Relaxed crystal structures

ScSbSe3 (P21/m), relaxed in r2SCAN+rVV10:
{"group": "P2_1/m", "cell": {"a": 6.681, "b": 3.925, "c": 10.5, "beta": 102.75}, "sites": [["Sb", "2e", 0.1453, 0.25, 0.1528], ["Sc", "2e", 0.2624, 0.25, 0.5145], ["Se", "2e", 0.5249, 0.25, 0.3444], ["Se", "2e", 0.7309, 0.25, 0.9896], ["Se", "2e", 0.955, 0.25, 0.6397]]}

YBiS3 (P21/m), relaxed in r2SCAN+rVV10:
{"group": "P2_1/m", "cell": {"a": 6.865, "b": 3.987, "c": 9.978, "beta": 100.31}, "sites": [["Bi", "2e", 0.1541, 0.25, 0.146], ["Y", "2e", 0.2647, 0.25, 0.5292], ["S", "2e", 0.5201, 0.25, 0.3405], ["S", "2e", 0.7606, 0.25, 1.0147], ["S", "2e", 0.935, 0.25, 0.6415]]}

BiScTe3 (P21/m), relaxed in r2SCAN+rVV10:
{"group": "P2_1/m", "cell": {"a": 7.259, "b": 4.236, "c": 11.063, "beta": 100.98}, "sites": [["Bi", "2e", 0.1436, 0.25, 0.1484], ["Sc", "2e", 0.2691, 0.25, 0.5087], ["Te", "2e", 0.5371, 0.25, 0.34], ["Te", "2e", 0.7329, 0.25, 1.0123], ["Te", "2e", 0.9564, 0.25, 0.6434]]}

BiScS3 (P21/m), relaxed in r2SCAN+rVV10:
{"group": "P2_1/m", "cell": {"a": 6.42, "b": 3.836, "c": 10.024, "beta": 99.28}, "sites": [["Bi", "2e", 0.1581, 0.25, 0.1488], ["Sc", "2e", 0.2637, 0.25, 0.5195], ["S", "2e", 0.5365, 0.25, 0.3512], ["S", "2e", 0.7442, 0.25, 1.0159], ["S", "2e", 0.939, 0.25, 0.6357]]}

ScSbS3 (P21/m), relaxed in r2SCAN+rVV10:
{"group": "P2_1/m", "cell": {"a": 6.34, "b": 3.735, "c": 11.495, "beta": 110.39}, "sites": [["Sb", "2e", 0.1271, 0.25, 0.1695], ["Sc", "2e", 0.2514, 0.25, 0.5127], ["S", "2e", 0.4881, 0.25, 0.3624], ["S", "2e", 0.7211, 0.25, 0.9256], ["S", "2e", 0.9775, 0.25, 0.6265]]}

ScInS3 (P21/m), relaxed in r2SCAN+rVV10:
{"group": "P2_1/m", "cell": {"a": 6.336, "b": 3.81, "c": 9.398, "beta": 103.94}, "sites": [["In", "2e", 0.1706, 0.25, 0.1331], ["Sc", "2e", 0.257, 0.25, 0.518], ["S", "2e", 0.5152, 0.25, 0.3386], ["S", "2e", 0.7601, 0.25, 1.0232], ["S", "2e", 0.9492, 0.25, 0.6482]]}
